Relaxed crystal structures

Ca6HfO8 (Fm-3m), relaxed in r2SCAN:
{"group": "Fm-3m", "cell": {"a": 9.529}, "sites": [["Ca", "24d", 0, 0.25, 0.25], ["Hf", "4a", 0, 0, 0], ["O", "8c", 0.25, 0.25, 0.25], ["O", "24e", 0.2202, 0, 0]]}

Ca6ZrSe8 (Fm-3m), relaxed in r2SCAN:
{"group": "Fm-3m", "cell": {"a": 11.781}, "sites": [["Ca", "24d", 0, 0.25, 0.25], ["Zr", "4a", 0, 0, 0], ["Se", "8c", 0.25, 0.25, 0.25], ["Se", "24e", 0.2321, 0, 0]]}

Ca6ThO8 (Fm-3m), relaxed in r2SCAN:
{"group": "Fm-3m", "cell": {"a": 9.757}, "sites": [["Ca", "24d", 0, 0.25, 0.25], ["Th", "4a", 0, 0, 0], ["O", "8c", 0.25, 0.25, 0.25], ["O", "24e", 0.234, 0, 0]]}
